Relaxed structures: Fm-3m LiBr(110) on F-43m ErNiSb(110)

4 cells of LiBr(110) on 3 of ErNiSb(110), with [1-10] along [1-1-2]; the film is strained by −0.5% and −0.5% in the plane and +0.5% along its normal. The learned potential PET-MAD placed the film on the substrate, for up to three pairs of terminations. DFT then relaxed up to 6 Å on each side of the interface, with the rest of the substrate held and the rest of the film rigid, and the same atoms of each slab alone.

The interface (40 Br, 30 Er, 40 Li, 30 Ni and 30 Sb atoms), relaxed in r2SCAN+rVV10:
170
Lattice="4.4206 6.2516 0 -8.8411 6.2516 0 0 0 53.76" pbc="T T F"
Sb -6.631 6.313 6.609
Sb -2.211 6.313 6.609
Sb 2.21 6.313 6.609
Er -2.213 3.178 6.665
Er 2.207 3.178 6.665
Er -2.213 9.43 6.665
Ni -0.004 1.495 6.862
Ni -4.424 7.746 6.862
Ni -0.004 7.746 6.862
Er 0 0.001 8.936
Sb -4.423 3.139 8.911
Sb -0.002 3.139 8.911
Ni -2.211 4.662 8.93
Ni 2.21 4.663 8.93
Er -4.42 6.253 8.936
Er 0 6.253 8.936
Sb -4.423 9.39 8.911
Ni -2.211 10.914 8.93
Ni 0 1.563 11.175
Er -2.21 3.126 11.175
Er 2.21 3.126 11.175
Sb -6.631 6.252 11.175
Sb -2.21 6.252 11.175
Sb 2.21 6.252 11.175
Ni -4.421 7.814 11.175
Ni 0 7.815 11.175
Er -2.21 9.377 11.175
Er 0 0 13.385
Sb -4.421 3.126 13.385
Sb 0 3.126 13.385
Ni -6.631 4.689 13.385
Ni -2.21 4.689 13.385
Ni 2.21 4.689 13.385
Er -4.421 6.252 13.385
Er 0 6.252 13.385
Sb -4.421 9.377 13.385
Ni 0 1.563 15.596
Er -2.21 3.126 15.596
Er 2.21 3.126 15.596
Sb -6.631 6.252 15.596
Sb -2.21 6.252 15.596
Sb 2.21 6.252 15.596
Ni -4.421 7.814 15.596
Ni 0 7.815 15.596
Er -2.21 9.377 15.596
Er 0 0 17.806
Sb -4.421 3.126 17.806
Sb 0 3.126 17.806
Ni -6.631 4.689 17.806
Ni -2.21 4.689 17.806
Ni 2.21 4.689 17.806
Er -4.421 6.252 17.806
Er 0 6.252 17.806
Sb -4.421 9.377 17.806
Ni 0 1.563 20.016
Er -2.21 3.126 20.016
Er 2.21 3.126 20.016
Sb -6.631 6.252 20.016
Sb -2.21 6.252 20.016
Sb 2.21 6.252 20.016
Ni -4.421 7.814 20.016
Ni 0 7.815 20.016
Er -2.21 9.377 20.016
Sb -4.404 3.117 22.219
Sb 0.003 3.119 22.216
Ni -6.618 4.696 22.214
Ni -2.195 4.694 22.217
Ni 2.221 4.697 22.209
Er -8.827 6.243 22.228
Er -4.408 6.236 22.218
Er 0.012 6.249 22.225
Sb -4.411 9.365 22.21
Ni 0.027 1.504 24.439
Er -2.183 3.13 24.439
Sb -6.609 6.264 24.449
Sb -2.171 6.253 24.435
Sb 2.233 6.283 24.447
Ni -4.4 7.752 24.404
Ni 0.025 7.771 24.438
Er -6.626 9.368 24.399
Er -2.186 9.379 24.41
Ni 2.239 4.644 26.407
Ni -6.604 4.671 26.466
Ni -2.152 4.669 26.461
Er -8.796 6.22 26.649
Er -4.347 6.286 26.633
Sb -4.385 9.38 26.568
Sb 0.016 3.124 26.717
Sb -4.402 3.185 26.65
Er 0.064 6.302 26.672
Li -6.562 8.976 28.23
Br -2.07 6.067 28.565
Li -0.498 8.99 29.329
Br -3.222 11.521 29.347
Br 1.41 7.292 29.68
Br -5.24 7.889 30.055
Li 3.591 6.286 30.281
Li -3.351 6.512 30.489
Li -6.562 6.332 31.493
Br -4.071 4.477 31.584
Br 0.233 1.687 31.845
Li -1.984 2.955 31.79
Li 0.468 6.276 31.843
Br -1.817 7.87 31.806
Li -4.169 9.382 31.814
Br 2.567 4.67 31.914
Br -0.803 4.718 33.639
Br -2.933 10.981 33.617
Li 1.482 3.106 33.69
Li -2.938 6.287 33.747
Li 3.683 6.266 33.677
Li -0.765 9.431 33.672
Br -5.14 7.785 33.763
Br 1.423 7.824 33.753
Br 0.353 1.575 35.638
Li -1.857 3.138 35.638
Br -4.068 4.7 35.638
Br 2.563 4.7 35.638
Li -6.278 6.263 35.638
Li 0.353 6.263 35.638
Br -1.857 7.826 35.638
Li -4.068 9.389 35.638
Li 1.458 3.138 37.571
Br -0.752 4.7 37.571
Li -2.962 6.263 37.571
Li 3.668 6.263 37.571
Br -5.173 7.826 37.571
Br 1.458 7.826 37.571
Li -0.752 9.389 37.571
Br -2.962 10.952 37.571
Br 0.353 1.575 39.504
Li -1.857 3.138 39.504
Br -4.068 4.7 39.504
Br 2.563 4.7 39.504
Li -6.278 6.263 39.504
Li 0.353 6.263 39.504
Br -1.857 7.826 39.504
Li -4.068 9.389 39.504
Li 1.458 3.138 41.436
Br -0.752 4.7 41.436
Li -2.962 6.263 41.436
Li 3.668 6.263 41.436
Br -5.173 7.826 41.436
Br 1.458 7.826 41.436
Li -0.752 9.389 41.436
Br -2.962 10.952 41.436
Li -1.856 3.145 43.266
Li -6.277 6.271 43.266
Li 0.354 6.271 43.266
Li -4.066 9.397 43.266
Br 0.354 1.573 43.352
Br -4.066 4.699 43.352
Br 2.565 4.699 43.352
Br -1.856 7.824 43.352
Br -0.745 4.705 45.241
Br -5.165 7.83 45.241
Br 1.465 7.83 45.241
Br -2.955 10.956 45.241
Li 1.468 3.151 45.468
Li -2.953 6.277 45.468
Li 3.678 6.277 45.468
Li -0.743 9.402 45.468
Li -1.856 3.148 46.875
Li -6.276 6.274 46.875
Li 0.355 6.274 46.875
Li -4.066 9.399 46.875
Br 0.36 1.584 47.252
Br -4.06 4.71 47.252
Br 2.571 4.71 47.252
Br -1.85 7.835 47.252

The strained slab of Fm-3m LiBr(110) alone (40 Br and 40 Li atoms), relaxed in r2SCAN+rVV10:
80
Lattice="4.4206 6.2516 0 -8.8411 6.2516 0 0 0 30.72" pbc="T T F"
Br -0.648 4.677 6.647
Br -5.069 7.803 6.647
Br 1.562 7.803 6.647
Br -2.858 10.929 6.647
Li 1.558 3.118 7.021
Li -2.863 6.244 7.021
Li 3.768 6.244 7.021
Li -0.653 9.37 7.021
Li -1.759 3.121 8.431
Li -6.179 6.247 8.431
Li 0.451 6.247 8.431
Li -3.969 9.372 8.431
Br 0.452 1.554 8.657
Br -3.969 4.68 8.657
Br 2.662 4.68 8.657
Br -1.758 7.806 8.657
Br -0.656 4.677 10.543
Br -5.076 7.803 10.543
Br 1.554 7.803 10.543
Br -2.866 10.929 10.543
Li 1.555 3.12 10.624
Li -2.865 6.246 10.624
Li 3.766 6.246 10.624
Li -0.655 9.372 10.624
Br 0.45 1.551 12.459
Li -1.76 3.114 12.459
Br -3.971 4.677 12.459
Br 2.66 4.677 12.459
Li -6.181 6.24 12.459
Li 0.45 6.24 12.459
Br -1.76 7.803 12.459
Li -3.971 9.366 12.459
Li 1.555 3.114 14.392
Br -0.655 4.677 14.392
Li -2.866 6.24 14.392
Li 3.765 6.24 14.392
Br -5.076 7.803 14.392
Br 1.555 7.803 14.392
Li -0.655 9.366 14.392
Br -2.865 10.928 14.392
Br 0.45 1.551 16.325
Li -1.76 3.114 16.325
Br -3.971 4.677 16.325
Br 2.66 4.677 16.325
Li -6.181 6.24 16.325
Li 0.45 6.24 16.325
Br -1.76 7.803 16.325
Li -3.971 9.366 16.325
Li 1.555 3.114 18.258
Br -0.655 4.677 18.258
Li -2.866 6.24 18.258
Li 3.765 6.24 18.258
Br -5.076 7.803 18.258
Br 1.555 7.803 18.258
Li -0.655 9.366 18.258
Br -2.865 10.928 18.258
Li -1.759 3.122 20.088
Li -6.18 6.247 20.088
Li 0.451 6.247 20.088
Li -3.97 9.373 20.088
Br 0.451 1.549 20.173
Br -3.969 4.675 20.173
Br 2.662 4.675 20.173
Br -1.759 7.801 20.173
Br -0.648 4.681 22.063
Br -5.068 7.807 22.063
Br 1.562 7.807 22.063
Br -2.858 10.933 22.063
Li 1.565 3.127 22.289
Li -2.856 6.253 22.289
Li 3.775 6.253 22.289
Li -0.646 9.379 22.289
Li -1.759 3.124 23.696
Li -6.179 6.25 23.696
Li 0.452 6.25 23.696
Li -3.969 9.376 23.696
Br 0.457 1.56 24.073
Br -3.963 4.686 24.073
Br 2.668 4.686 24.073
Br -1.753 7.812 24.073
